Relaxed structures from a DFT study of an O vacancy near the interface of Al2O3 on As-terminated In0.5Ga0.5As(001)

They can include metastable forms and reference structures, such as a clean host or a free molecule. Learned potentials proposed many of the starting structures, and made any amorphous part.

A reaction's end (Al58As56Ga24H5In24O80, charge +1), relaxed in r2SCAN:
247
Lattice="11.849 0 0 0 11.7451 0 -0.5169 -0.4714 31.2563" pbc="T T T"
As 0.906 0.722 0.2
As 7.963 2.068 0.253
As 4.21 4.63 0.267
As 10.64 4.79 0.337
As 0.661 6.481 0.318
As 8.053 7.744 0.33
As 3.377 9.231 0.444
H 5.315 5.653 0.475
As 9.592 9.678 0.647
Ga 2.603 11.356 1.537
In 11.803 2.745 1.566
In 5.676 8.72 1.557
Ga 8.517 -0.013 1.759
In 5.714 2.883 1.761
Ga 2.609 5.702 1.826
Ga 9.013 5.873 1.845
In 11.702 8.523 1.834
As 4.072 1.218 2.983
As 10.089 1.366 3.104
As 7.401 4.379 3.124
As 4.147 7.167 3.168
As 7.211 10.156 3.179
As 1.415 4.128 3.264
As 1.381 10.067 3.27
As 10.134 7.243 3.484
Ga 2.843 2.699 4.636
Ga 8.705 2.809 4.596
In 11.604 11.593 4.649
In 5.717 5.709 4.677
Ga 2.799 8.616 4.683
Ga 8.643 8.728 4.733
In 5.643 11.648 4.652
In 11.721 5.628 4.783
As 1.425 1.281 6.106
As 7.322 1.345 6.075
As 4.167 4.181 6.131
As 7.287 7.218 6.146
As 4.123 10.128 6.145
As 10.033 4.211 6.167
As 1.451 7.169 6.172
As 10.037 10.159 6.17
Ga 8.678 -0.106 7.591
In 5.767 2.768 7.64
In 11.69 2.759 7.604
Ga 2.803 5.681 7.595
Ga 8.677 5.743 7.598
In 11.662 8.652 7.616
Ga 2.766 11.581 7.62
In 5.726 8.689 7.651
As 4.149 1.3 9.094
As 10.066 1.315 9.062
As 1.421 4.258 9.069
As 7.331 4.288 9.091
As 4.137 7.16 9.064
As 10.043 7.197 9.082
As 1.41 10.124 9.092
As 7.343 10.176 9.084
Ga 2.794 2.803 10.537
Ga 8.731 2.817 10.51
In 11.636 5.704 10.543
Ga 2.775 8.614 10.533
In 5.764 -0.132 10.603
In 11.664 -0.136 10.554
In 5.713 5.734 10.585
Ga 8.702 8.707 10.56
As 1.399 1.382 11.992
As 7.374 1.413 12.014
As 10.084 4.207 12.04
As 1.372 7.176 12.004
As 7.313 7.231 12.012
As 4.186 10.048 11.984
As 10.091 10.161 12.049
As 4.134 4.247 12.069
Ga 2.808 -0.155 13.304
Ga 8.677 5.72 13.399
Ga 8.775 -0.008 13.471
Ga 2.683 5.69 13.491
In -0.167 8.664 13.525
In -0.147 2.802 13.598
In 5.812 2.85 13.565
In 5.758 8.651 13.6
As 4.149 1.255 14.792
As 1.446 10.272 14.838
As 9.989 7.14 14.878
As 7.431 10.285 14.882
As 4.012 7.14 14.956
As 10.142 1.354 15.136
As 1.401 4.266 15.143
As 7.341 4.437 15.058
Ga 8.806 8.795 16.302
Ga 2.85 8.88 16.313
In 5.667 -0.171 16.362
Ga 2.791 2.542 16.407
Ga 8.733 2.951 16.459
In 11.547 5.798 16.504
In -0.087 -0.207 16.626
In 5.535 5.732 16.577
As 0.758 7.999 17.522
As 6.611 7.986 17.496
H 8.457 0.36 17.756
As 2.112 0.628 17.806
As 7.353 1.403 17.765
As 4.587 3.512 17.754
As 10.641 9.488 17.928
As 4.726 9.64 17.889
As 10.038 4.527 18.286
H 1.074 7.711 18.974
Al 3.033 3.988 19.419
O 1.444 4.701 19.74
O 9.658 -0.185 19.775
O 6.922 5.905 19.804
Al 6.968 7.864 19.878
Al -0.14 3.852 19.983
Al 8.676 5.738 19.959
Al 1.566 1.124 20.092
O 0.015 2.064 20.054
O 7.007 9.637 20.136
Al 7.494 1.799 20.187
O 4.502 0.384 20.329
O 8.8 7.513 20.398
Al 5.632 10.826 20.439
Al 10.431 1.114 20.539
O 9.164 2.4 20.544
Al 8.366 10.711 20.501
O 3.852 5.183 20.555
Al 4.507 1.999 20.748
O 2.754 2.557 20.684
O 6.1 2.827 20.714
Al 5.511 5.765 20.843
O 7.126 0.197 20.877
Al 2.153 5.885 21.005
O 5.498 7.535 21.038
O 1.122 -0.049 21.289
O 2.66 7.582 21.308
O 0.387 6.435 21.463
O 8.767 5.011 21.605
Al 9.879 8.288 21.636
O 11.213 3.957 21.76
O -0.285 8.96 21.8
Al 4.176 8.35 21.916
O 9.142 9.91 21.887
O 4.815 10.056 21.928
Al 9.366 3.394 22.04
O 10.5 0.819 22.327
Al 1.091 7.875 22.325
O 6.251 5.157 22.395
Al 0.641 10.455 22.355
O 4.403 2.651 22.525
Al 6.181 3.356 22.455
O 2.003 4.829 22.498
O 7.817 2.625 22.634
Al 2.705 3.248 22.661
Al 0.242 5.243 22.767
Al 7.932 5.953 22.891
O 9.352 7.189 22.979
O 1.961 9.474 22.99
Al 9.722 10.894 23.236
Al 11.428 1.97 23.327
O 1.307 2.41 23.327
Al 4.968 11.092 23.382
O 5.955 0.829 23.605
O 4.137 7.778 23.635
O 10.05 3.032 23.739
O 11.406 10.777 23.841
O 8.418 0.03 24.007
Al 7.525 1.549 23.991
O 7.107 7.156 24.122
O 3.662 0.308 24.164
O 6.124 3.164 24.303
Al 4.648 1.916 24.401
O 8.293 4.933 24.408
Al 2.508 8.492 24.409
O 5.972 10.067 24.43
O -0.389 5.152 24.525
O 8.998 9.487 24.529
O 3.227 3.332 24.635
Al 8.819 7.762 24.576
Al 5.424 7.227 24.696
O -0.04 1.522 25.043
Al 9.889 4.304 24.953
Al 7.624 10.464 24.953
Al 6.667 4.633 25.091
Al 1.579 2.423 25.196
O 5.13 5.523 25.204
H 0.417 8.067 25.187
O 3.503 9.638 25.334
Al -0.13 -0.179 25.389
Al 3.012 -0.388 25.72
O 1.178 8.341 25.729
O 7.955 1.705 25.789
Al 3.67 4.649 25.806
Al 0.742 5.474 25.899
O 9.523 7.079 25.984
O 1.292 10.832 26.042
O 2.484 5.944 26.052
Al 5.202 9.786 26.069
O 2.514 1.312 26.206
O 5.014 1.897 26.198
O 5.406 8.005 26.294
O 1.042 3.727 26.357
O 10.361 0.09 26.527
O 9.861 3.499 26.529
Al 9.561 1.706 26.62
O 7.073 10.227 26.601
Al 6.594 2.31 26.744
O 6.801 4.084 26.735
O 4.459 11.194 26.89
Al 0.931 9.482 27.221
O 3.698 3.803 27.395
O 0.374 6.361 27.43
O 10.965 9.264 27.395
Al 3.599 1.991 27.458
Al 9.893 7.87 27.468
Al 2.206 6.637 27.777
Al 5.272 7.539 28.014
Al 10.631 10.912 28.064
Al 1.152 3.549 28.172
O 2.055 8.437 28.199
Al 6.793 4.765 28.345
O 3.947 6.422 28.349
O 8.362 8.428 28.318
Al 7.642 10.033 28.257
O 9.448 1.878 28.414
O 6.959 2 28.406
Al 9.707 3.65 28.442
O 6.637 6.509 28.44
O 0.488 11.013 28.446
O 1.908 2.015 28.592
Al 4.798 11.287 28.636
O -0.463 4.087 28.717
O 4.816 9.123 28.66
O 9.023 11.084 28.735
O 1.958 5.037 28.811
O 4.509 1.361 28.884
O 8.444 4.807 28.86
O 10.095 6.775 28.862
Al 3.781 4.726 29.032
Al -0.249 5.845 29.109
O 6.551 11.177 29.054
Al 8.037 0.799 29.246
O 3.061 11.02 29.179
O 5.507 4.038 29.268
Al 8.3 6.784 29.27
Al 1.601 0.367 29.367
Al 3.163 9.247 29.412
Al 5.751 2.303 29.733
H 9.475 9.398 30.463

A reaction's end (Al58As56Ga24H5In24O80, charge +1), relaxed in r2SCAN:
247
Lattice="11.849 0 0 0 11.7451 0 -0.5169 -0.4714 31.2563" pbc="T T T"
As 0.884 0.691 0.225
As 7.94 2.062 0.243
As 4.206 4.706 0.23
As 10.628 4.779 0.322
As 0.652 6.471 0.325
As 8.079 7.756 0.274
H 5.329 5.7 0.475
As 3.398 9.269 0.598
As 9.604 9.688 0.645
In 11.779 2.739 1.562
In 5.714 8.705 1.601
Ga 2.599 11.395 1.608
In 5.687 2.918 1.726
Ga 8.512 -0.013 1.759
Ga 2.589 5.707 1.825
Ga 9.009 5.883 1.821
In 11.713 8.518 1.829
As 4.072 1.251 3.001
As 10.074 1.366 3.114
As 7.388 4.386 3.11
As 4.141 7.149 3.188
As 7.232 10.153 3.203
As 1.407 4.115 3.261
As 1.356 10.07 3.301
As 10.125 7.245 3.474
Ga 8.685 2.812 4.588
In 5.636 11.645 4.648
Ga 2.824 2.704 4.652
In 5.706 5.691 4.686
Ga 2.79 8.611 4.687
Ga 8.645 8.715 4.748
In 11.575 11.589 4.668
In 11.708 5.621 4.766
As 1.409 1.275 6.116
As 7.31 1.342 6.079
As 4.112 10.128 6.147
As 4.153 4.174 6.151
As 10.019 4.211 6.162
As 1.435 7.158 6.171
As 7.275 7.206 6.153
As 10.022 10.15 6.194
Ga 8.658 -0.11 7.598
In 5.753 2.754 7.647
In 11.671 2.757 7.601
Ga 2.785 5.677 7.6
Ga 8.665 5.735 7.6
In 11.654 8.638 7.62
In 5.712 8.683 7.647
Ga 2.751 11.572 7.623
As 4.134 1.287 9.102
As 10.05 1.312 9.065
As 1.402 4.249 9.073
As 7.318 4.277 9.095
As 4.121 7.157 9.067
As 10.03 7.186 9.089
As 1.398 10.113 9.099
As 7.323 10.167 9.091
In 11.647 -0.146 10.55
Ga 2.774 2.79 10.534
Ga 8.715 2.808 10.515
In 11.62 5.692 10.547
Ga 2.761 8.605 10.54
In 5.744 -0.147 10.61
In 5.695 5.724 10.579
Ga 8.685 8.696 10.558
As 1.38 1.37 11.994
As 7.359 1.4 12.019
As 10.067 4.196 12.05
As 1.359 7.16 12.011
As 7.295 7.219 12.012
As 4.167 10.038 11.999
As 10.072 10.152 12.047
As 4.117 4.232 12.064
Ga 2.785 -0.163 13.311
Ga 8.656 5.71 13.399
Ga 8.756 -0.025 13.472
Ga 2.671 5.667 13.489
In -0.186 8.652 13.515
In -0.164 2.787 13.6
In 5.791 2.836 13.559
In 5.742 8.632 13.602
As 4.132 1.247 14.8
As 1.425 10.25 14.839
As 9.968 7.134 14.875
As 7.412 10.27 14.887
As 4 7.109 14.957
As 10.13 1.332 15.14
As 7.32 4.419 15.06
As 1.388 4.244 15.15
Ga 8.786 8.781 16.305
Ga 2.845 8.86 16.297
In 5.629 -0.205 16.364
Ga 2.771 2.517 16.42
Ga 8.705 2.921 16.445
In 11.531 5.79 16.485
In -0.099 -0.231 16.63
In 5.529 5.717 16.588
As 0.746 7.979 17.522
As 6.585 7.983 17.504
H 8.429 0.329 17.739
As 2.106 0.597 17.813
As 7.327 1.373 17.759
As 4.55 3.504 17.79
As 10.628 9.464 17.935
As 4.678 9.614 17.888
As 10.006 4.529 18.269
H 1.057 7.673 18.975
Al 2.998 4.016 19.44
O 9.637 -0.19 19.757
O 1.41 4.737 19.797
O 6.906 5.913 19.809
Al -0.167 3.83 19.925
Al 6.95 7.879 19.882
O 0.007 2.044 20.016
Al 8.657 5.734 19.963
Al 1.574 1.125 20.091
Al 7.489 1.79 20.17
O 6.965 9.654 20.174
O 4.529 0.419 20.315
O 8.783 7.514 20.406
Al 10.417 1.111 20.51
O 9.15 2.39 20.542
Al 8.35 10.714 20.503
O 3.836 5.207 20.573
Al 5.637 10.872 20.568
Al 4.522 2.047 20.701
O 2.737 2.57 20.694
O 6.136 2.856 20.7
O 7.142 0.213 20.93
Al 5.506 5.768 20.854
Al 2.156 5.885 21.07
O 5.495 7.539 21.061
O 1.144 -0.037 21.306
O 2.657 7.592 21.35
O 8.753 5.002 21.609
Al 9.86 8.288 21.642
O 11.18 3.936 21.682
O 0.409 6.441 21.682
O -0.29 8.957 21.817
Al 4.194 8.358 21.936
O 9.142 9.912 21.878
Al 9.343 3.377 22.036
O 4.751 10.076 21.982
O 10.507 0.796 22.297
Al 1.127 7.95 22.3
O 6.253 5.174 22.407
Al 0.625 10.485 22.365
O 4.438 2.696 22.485
Al 6.194 3.369 22.452
O 2.036 4.831 22.546
O 7.81 2.602 22.668
Al 2.73 3.23 22.675
Al 0.243 5.052 22.745
Al 7.933 5.958 22.902
O 9.347 7.189 22.982
O 1.908 9.47 23.022
Al 9.737 10.905 23.212
Al 11.423 1.924 23.328
O 1.253 2.502 23.31
Al 4.812 11.015 23.545
O 5.905 0.77 23.721
O 10.09 3.046 23.711
O 4.118 7.766 23.655
O 11.405 10.773 23.828
H 1.434 7.332 23.852
O 8.468 0.05 24.015
Al 7.48 1.512 24.014
O 3.54 0.531 24.101
O 7.12 7.152 24.174
O 6.109 3.178 24.306
Al 4.65 1.957 24.404
O 8.297 4.923 24.395
O 6.128 10.031 24.363
O -0.349 5.154 24.484
Al 2.63 8.634 24.456
O 9.078 9.478 24.526
O 3.227 3.31 24.62
Al 8.856 7.755 24.598
Al 5.426 7.239 24.718
O 3.768 9.989 24.847
Al 9.897 4.315 24.934
Al 7.716 10.462 24.941
O 0.007 1.458 25.002
Al 6.672 4.64 25.098
Al 1.585 2.395 25.188
O 5.134 5.539 25.221
Al -0.121 -0.223 25.391
Al 3.031 -0.275 25.664
O 7.919 1.695 25.808
Al 3.664 4.637 25.778
O 2.417 5.848 25.84
Al 0.726 5.35 25.925
O 1.356 10.784 25.93
O 9.604 7.032 25.962
Al 5.324 9.862 25.987
O 1.999 8.384 26.092
O 4.983 1.906 26.225
O 2.481 1.323 26.275
O 5.284 8.096 26.278
O 0.977 3.636 26.375
O 10.364 0.106 26.51
O 9.843 3.504 26.497
Al 9.53 1.715 26.634
O 7.122 10.221 26.584
O 6.79 4.099 26.741
Al 6.568 2.325 26.77
O 4.402 11.096 26.892
O 0.435 6.43 27.318
Al 2.209 7.076 27.313
O 11.096 9.276 27.305
Al 1.087 9.565 27.278
O 3.611 3.824 27.378
Al 10.094 7.811 27.434
Al 3.572 2.013 27.509
Al 5.184 7.589 28.012
Al 10.669 10.897 28.025
O 3.794 6.486 28.138
Al 1.097 3.475 28.202
Al 7.72 10 28.239
Al 6.726 4.846 28.333
O 8.506 8.411 28.252
O 9.408 1.915 28.411
O 6.932 2.015 28.428
Al 9.666 3.699 28.443
O 6.582 6.593 28.406
O 0.526 11.096 28.377
O 1.903 8.503 28.497
O 1.922 1.997 28.649
O 11.345 4.093 28.67
O 9.064 11.09 28.714
Al 4.786 11.223 28.656
O 8.402 4.888 28.81
O 10.24 6.735 28.846
O 4.746 9.121 28.764
O 4.514 1.33 28.879
O 1.801 4.948 28.899
Al 3.614 4.828 28.956
O 6.576 11.132 29.004
Al -0.006 5.813 29.064
Al 8.012 0.79 29.238
O 5.421 4.085 29.205
Al 8.397 6.792 29.206
O 3.058 11.025 29.258
Al 1.608 0.372 29.419
Al 3.113 9.258 29.575
Al 5.701 2.353 29.723
H 9.495 9.435 30.467

A reaction's end (Al58As56Ga24H5In24O80, charge +1), relaxed in r2SCAN:
247
Lattice="11.849 0 0 0 11.7451 0 -0.5169 -0.4714 31.2563" pbc="T T T"
As 0.93 0.736 0.206
As 7.939 2.057 0.239
As 4.123 4.71 0.17
As 8.117 7.784 0.212
As 10.634 4.803 0.386
H 5.236 5.725 0.382
As 0.662 6.475 0.502
As 3.419 9.314 0.617
As 9.619 9.715 0.634
In 11.793 2.734 1.573
In 5.742 8.727 1.572
Ga 2.621 11.437 1.608
In 5.699 2.914 1.687
Ga 8.519 0 1.764
Ga 8.989 5.923 1.826
Ga 2.617 5.69 1.903
In 11.686 8.585 1.9
As 4.081 1.278 3.008
As 10.078 1.374 3.122
As 7.37 4.407 3.093
As 4.17 7.167 3.189
As 7.245 10.155 3.202
As 1.408 4.096 3.298
As 1.379 10.115 3.317
As 10.107 7.259 3.499
Ga 8.675 2.824 4.579
In 5.643 11.649 4.644
Ga 2.832 2.701 4.685
In 5.705 5.696 4.7
Ga 2.795 8.62 4.689
In 11.574 11.602 4.691
In 11.704 5.627 4.777
Ga 8.636 8.726 4.774
As 1.411 1.276 6.141
As 7.31 1.349 6.078
As 4.118 10.134 6.149
As 4.156 4.181 6.168
As 10.009 4.214 6.163
As 1.436 7.166 6.171
As 7.27 7.209 6.17
As 10.021 10.157 6.21
Ga 8.653 -0.104 7.609
In 11.66 2.76 7.611
Ga 2.779 5.681 7.609
Ga 8.66 5.734 7.613
In 11.652 8.637 7.631
Ga 2.751 11.566 7.637
In 5.752 2.751 7.658
In 5.704 8.684 7.661
As 4.132 1.282 9.112
As 10.044 1.312 9.076
As 1.395 4.251 9.079
As 7.315 4.273 9.106
As 4.114 7.156 9.077
As 10.027 7.183 9.097
As 1.396 10.106 9.111
As 7.319 10.169 9.097
Ga 2.765 2.785 10.539
Ga 8.708 2.803 10.531
In 5.739 -0.152 10.624
In 11.638 -0.153 10.558
In 5.687 5.718 10.587
In 11.611 5.685 10.56
Ga 2.752 8.597 10.556
Ga 8.678 8.693 10.565
As 1.37 1.363 11.997
As 7.353 1.391 12.034
As 1.349 7.15 12.023
As 7.289 7.211 12.016
As 4.161 10.029 12.009
As 4.107 4.224 12.069
As 10.06 4.189 12.063
As 10.064 10.143 12.055
Ga 2.771 -0.175 13.315
Ga 8.644 5.702 13.411
Ga 8.749 -0.038 13.488
Ga 2.658 5.651 13.501
In -0.203 8.637 13.527
In -0.174 2.771 13.612
In 5.778 2.827 13.568
In 5.734 8.617 13.612
As 4.115 1.235 14.801
As 1.413 10.235 14.84
As 9.955 7.121 14.892
As 7.404 10.25 14.898
As 3.99 7.094 14.961
As 7.306 4.409 15.065
As 10.123 1.316 15.154
As 1.38 4.221 15.162
Ga 2.827 8.84 16.299
Ga 8.773 8.766 16.331
In 5.608 -0.221 16.358
Ga 2.76 2.487 16.441
Ga 8.694 2.913 16.452
In 11.516 5.761 16.494
In -0.1 -0.252 16.643
In 5.51 5.698 16.596
As 0.74 7.95 17.526
As 6.558 7.967 17.515
H 8.394 0.314 17.71
As 7.297 1.36 17.74
As 2.114 0.549 17.828
As 4.532 3.49 17.802
As 4.652 9.608 17.888
As 10.63 9.442 17.955
As 9.986 4.482 18.261
H 1.069 7.658 18.979
Al 2.978 3.998 19.456
O 9.567 -0.228 19.694
O 1.378 4.692 19.79
O 6.869 5.905 19.839
Al -0.17 3.737 19.891
Al 6.906 7.851 19.896
O 0.015 1.942 19.993
Al 8.63 5.711 19.958
Al 1.604 1.044 20.133
Al 7.463 1.755 20.152
O 6.911 9.619 20.192
O 4.48 0.396 20.341
O 8.767 7.494 20.353
Al 10.39 1.046 20.452
O 9.135 2.33 20.513
Al 8.297 10.687 20.482
O 3.795 5.211 20.573
Al 5.577 10.833 20.573
Al 4.51 2.033 20.702
O 2.728 2.544 20.693
O 6.125 2.838 20.681
O 7.091 0.184 20.913
Al 5.462 5.765 20.88
Al 2.093 5.88 21.077
O 5.428 7.528 21.097
O 1.235 -0.133 21.367
O 2.569 7.544 21.521
O 11.157 3.83 21.631
O 8.759 4.963 21.597
Al 9.842 8.278 21.582
O 0.339 6.363 21.66
O -0.306 8.9 21.826
O 9.129 9.899 21.833
Al 9.348 3.321 22
Al 4.124 8.326 22.01
O 4.697 10.054 22.011
O 10.54 0.695 22.222
Al 6.191 3.36 22.435
O 6.251 5.167 22.416
Al 0.648 10.381 22.393
O 4.443 2.706 22.47
O 2.014 4.821 22.548
Al 0.957 7.799 22.541
O 7.8 2.593 22.632
Al 2.729 3.228 22.686
Al 0.199 4.947 22.702
Al 7.946 5.899 22.907
O 9.255 7.209 22.922
O 1.829 9.308 23.197
Al 9.751 10.9 23.156
Al 11.454 1.818 23.275
O 1.234 2.513 23.267
Al 4.838 11.045 23.541
O 5.914 0.787 23.733
O 10.081 2.895 23.674
O 4.095 7.762 23.757
O 11.397 10.704 23.82
O 8.508 0.095 23.97
Al 7.49 1.535 24.007
O 3.548 0.567 24.098
O 6.137 3.171 24.298
O 11.25 5.193 24.297
O 7.124 7.096 24.264
O 6.178 10.062 24.339
Al 4.654 1.983 24.41
O 8.325 4.874 24.403
Al 8.803 7.817 24.518
O 9.065 9.513 24.466
O 3.246 3.302 24.588
Al 2.733 8.745 24.613
Al 5.419 7.205 24.795
O 3.854 10.069 24.848
O 0.064 1.341 24.921
Al 9.92 4.164 24.885
Al 7.751 10.531 24.913
H 2.108 6.213 25.042
Al 6.692 4.628 25.107
Al -0.182 6.776 25.114
Al 1.551 2.381 25.184
O 5.141 5.497 25.252
Al -0.101 -0.305 25.382
Al 3.078 -0.225 25.682
O 9.926 7.193 25.716
O 7.885 1.655 25.819
Al 3.649 4.579 25.78
O 2.555 5.934 25.864
O 1.421 10.752 25.905
Al 5.405 9.9 25.98
O 4.948 2.013 26.248
O 0.973 3.597 26.246
O 2.232 8.424 26.248
O 2.492 1.324 26.304
O 5.341 8.14 26.302
O 10.369 0.098 26.485
O 9.832 3.434 26.477
Al 9.502 1.662 26.633
O 7.196 10.243 26.557
Al 6.557 2.332 26.787
O 6.828 4.1 26.755
O 0.234 6.876 26.868
O 4.485 11.135 26.883
O 11.18 9.376 27.29
Al 1.173 9.604 27.324
O 3.528 3.894 27.429
Al 2.041 6.975 27.41
Al 10.461 7.752 27.39
Al 3.518 2.068 27.555
Al 1.089 3.649 27.952
Al 5.174 7.632 28.028
Al 10.717 10.954 28.026
O 8.658 8.373 28.118
O 3.811 6.533 28.178
Al 7.821 9.962 28.191
Al 6.754 4.89 28.332
O 0.567 11.217 28.349
O 9.389 1.898 28.407
O 6.918 2 28.44
Al 9.691 3.679 28.358
O 6.612 6.641 28.389
O 1.645 5.345 28.611
O 1.802 8.486 28.603
O 1.916 2.181 28.652
O 11.356 4.079 28.699
O 8.466 4.929 28.742
O 9.11 11.083 28.728
Al 4.804 11.208 28.653
O 4.713 9.161 28.784
O 4.498 1.344 28.892
O 10.366 6.733 28.865
Al 3.612 4.922 28.952
O 6.626 11.089 28.969
Al 8.482 6.835 29.119
Al 7.995 0.752 29.228
O 5.44 4.122 29.198
O 3.037 11.059 29.212
Al 1.632 0.505 29.381
Al -0.078 5.705 29.367
Al 3.069 9.288 29.581
Al 5.69 2.379 29.714
H 9.567 9.46 30.473

A reaction's end (Al58As56Ga24H5In24O80, charge +1), relaxed in r2SCAN:
247
Lattice="11.849 0 0 0 11.7451 0 -0.5169 -0.4714 31.2563" pbc="T T T"
As 0.979 0.737 0.246
As 7.951 2.064 0.256
As 4.178 4.624 0.271
As 10.633 4.783 0.34
As 0.646 6.48 0.323
As 8.051 7.751 0.333
As 3.363 9.253 0.385
H 5.279 5.655 0.47
As 9.59 9.687 0.653
In 5.657 8.727 1.516
In 11.803 2.736 1.572
Ga 2.638 11.366 1.563
Ga 8.502 -0.013 1.762
In 5.709 2.89 1.757
Ga 2.586 5.704 1.831
In 11.706 8.53 1.832
Ga 9.016 5.872 1.851
As 4.089 1.227 3.011
As 10.076 1.368 3.109
As 7.393 4.385 3.126
As 4.132 7.183 3.151
As 7.191 10.149 3.173
As 1.402 4.129 3.276
As 1.39 10.067 3.274
As 10.131 7.254 3.486
Ga 2.84 2.705 4.643
Ga 8.696 2.811 4.597
In 11.602 11.593 4.641
In 5.704 5.724 4.663
Ga 2.792 8.616 4.688
Ga 8.632 8.732 4.729
In 5.652 11.647 4.664
In 11.712 5.633 4.785
As 1.418 1.282 6.108
As 7.324 1.347 6.089
As 4.164 4.194 6.133
As 7.278 7.219 6.147
As 10.025 4.215 6.17
As 1.445 7.169 6.179
As 4.119 10.129 6.151
As 10.031 10.162 6.168
Ga 8.679 -0.104 7.595
In 5.761 2.772 7.637
In 11.683 2.761 7.601
Ga 2.797 5.683 7.599
Ga 8.668 5.745 7.598
In 11.654 8.654 7.612
Ga 2.76 11.581 7.62
In 5.72 8.689 7.652
As 4.143 1.302 9.096
As 10.064 1.318 9.069
As 1.415 4.255 9.072
As 7.326 4.287 9.095
As 4.132 7.161 9.07
As 10.037 7.198 9.084
As 1.404 10.122 9.095
As 7.34 10.175 9.087
Ga 2.788 2.802 10.538
Ga 8.726 2.816 10.514
In 11.63 5.702 10.541
Ga 2.769 8.614 10.535
In 5.758 -0.133 10.6
In 11.661 -0.138 10.553
In 5.706 5.731 10.584
Ga 8.697 8.706 10.56
As 1.396 1.377 11.997
As 7.369 1.409 12.019
As 10.08 4.206 12.046
As 1.368 7.171 12.009
As 7.307 7.228 12.013
As 4.18 10.048 11.989
As 4.128 4.245 12.074
As 10.087 10.161 12.051
Ga 2.803 -0.159 13.311
Ga 8.669 5.718 13.399
Ga 8.771 -0.013 13.471
Ga 2.68 5.686 13.496
In -0.17 8.661 13.521
In -0.15 2.797 13.597
In 5.803 2.844 13.565
In 5.752 8.645 13.598
As 4.145 1.247 14.804
As 1.443 10.263 14.847
As 9.983 7.14 14.877
As 7.429 10.274 14.884
As 4.008 7.138 14.967
As 10.143 1.346 15.137
As 7.335 4.43 15.06
As 1.404 4.251 15.15
Ga 8.805 8.79 16.307
Ga 2.849 8.876 16.326
In 5.67 -0.181 16.362
Ga 2.791 2.525 16.426
Ga 8.732 2.943 16.449
In 11.546 5.793 16.484
In -0.089 -0.214 16.631
In 5.532 5.724 16.58
As 0.748 7.991 17.528
As 6.611 7.976 17.508
H 8.464 0.349 17.761
As 2.111 0.605 17.827
As 7.358 1.391 17.758
As 4.591 3.5 17.767
As 10.636 9.482 17.938
As 4.735 9.638 17.91
As 10.034 4.514 18.262
H 1.057 7.68 18.979
Al 3.032 3.94 19.436
O 9.652 -0.212 19.81
O 1.449 4.683 19.759
O 6.937 5.858 19.799
Al -0.14 3.801 19.914
Al 6.981 7.83 19.88
O 0.003 2.016 20.043
Al 8.688 5.701 19.973
Al 1.558 1.084 20.119
Al 7.487 1.773 20.174
O 7.004 9.6 20.167
O 4.479 0.355 20.368
O 8.804 7.482 20.407
Al 5.616 10.797 20.431
Al 8.351 10.691 20.527
Al 10.414 1.096 20.57
O 9.145 2.382 20.555
O 3.866 5.137 20.581
O 2.739 2.52 20.697
O 6.106 2.793 20.742
Al 4.499 1.973 20.78
Al 5.537 5.705 20.846
O 7.106 0.175 20.866
Al 2.188 5.829 21.03
O 5.531 7.478 21.051
O 2.704 7.562 21.24
O 1.094 -0.078 21.332
O 8.775 5.001 21.629
O 0.431 6.425 21.558
O 11.191 3.96 21.652
Al 9.839 8.27 21.658
O -0.311 8.929 21.795
Al 4.226 8.307 21.908
O 9.125 9.891 21.917
O 4.799 10.018 21.931
Al 9.379 3.379 22.049
Al 1.156 7.942 22.121
O 10.463 0.824 22.366
O 6.264 5.121 22.412
Al 0.566 10.453 22.406
O 4.395 2.631 22.534
Al 6.19 3.319 22.482
O 2.005 4.794 22.527
O 7.85 2.617 22.693
Al 2.699 3.206 22.729
Al 0.222 5.104 22.71
Al 7.933 5.925 22.925
O 9.327 7.189 23.011
O 1.879 9.406 22.984
Al 9.652 10.841 23.311
Al 11.411 1.905 23.396
O 1.259 2.403 23.351
Al 4.928 11.069 23.388
H 1.646 7.094 23.549
O 5.907 0.808 23.61
O 4.109 7.748 23.624
O 10.175 3.144 23.73
O 11.351 10.745 23.873
O 8.339 0.005 24.017
Al 7.469 1.537 24.026
O 3.613 0.252 24.188
O 7.083 7.121 24.168
O 6.121 3.129 24.321
Al 4.609 1.881 24.435
O 8.312 4.935 24.446
Al 2.476 8.44 24.385
O 5.907 10.033 24.447
O -0.348 5.387 24.453
O 3.217 3.272 24.629
Al 8.796 7.744 24.619
O 8.936 9.472 24.551
Al 5.381 7.177 24.715
Al 9.974 4.395 24.973
Al 7.554 10.446 24.98
O -0.058 1.443 25.083
Al 6.647 4.619 25.1
O 5.07 5.472 25.175
Al 1.535 2.395 25.251
O 3.421 9.562 25.367
Al -0.189 -0.244 25.464
O 1.006 8.077 25.472
Al 0.681 6.301 25.681
O 7.907 1.709 25.799
Al 3.552 4.639 25.793
Al 2.956 11.302 25.767
O 2.465 6.029 26.022
O 9.61 7.118 26.006
Al 5.148 9.734 26.095
O 1.225 10.672 26.06
O 2.464 1.242 26.245
O 4.971 1.883 26.22
O 1.074 3.699 26.313
O 5.362 7.957 26.304
O 10.188 0.028 26.433
O 9.858 3.504 26.495
Al 9.526 1.706 26.597
O 7.013 10.18 26.617
O 6.77 4.092 26.748
Al 6.548 2.319 26.76
Al 0.892 9.128 26.906
O 4.428 11.161 26.87
O 3.696 3.835 27.384
Al 3.536 2.017 27.484
O 0.358 6.523 27.451
Al 9.918 7.913 27.522
O 11.029 9.311 27.473
Al 2.224 6.6 27.801
Al 5.24 7.536 28.041
Al 10.592 11.006 28.047
Al 1.111 3.611 28.062
O 2.056 8.429 28.083
O 8.361 8.441 28.317
Al 7.605 10.038 28.27
O 0.246 -0.092 28.4
O 9.408 1.9 28.382
O 6.925 2.005 28.416
Al 9.697 3.67 28.394
Al 6.767 4.772 28.361
O 3.938 6.408 28.389
O 6.62 6.522 28.46
O 1.975 2.165 28.627
O 4.755 9.138 28.626
Al 4.745 11.296 28.62
O 11.36 4.141 28.675
O 8.976 11.095 28.73
O 8.433 4.824 28.84
O 1.911 5.076 28.79
O 4.485 1.358 28.884
O 10.09 6.798 28.896
Al 3.746 4.703 29.043
Al -0.24 5.872 29.102
O 2.956 11.066 29.1
O 6.499 11.176 29.052
Al 8.013 0.814 29.238
O 5.485 4.034 29.285
Al 8.293 6.784 29.273
Al 3.074 9.301 29.333
Al 1.55 0.529 29.352
Al 5.721 2.295 29.742
H 9.466 9.418 30.469
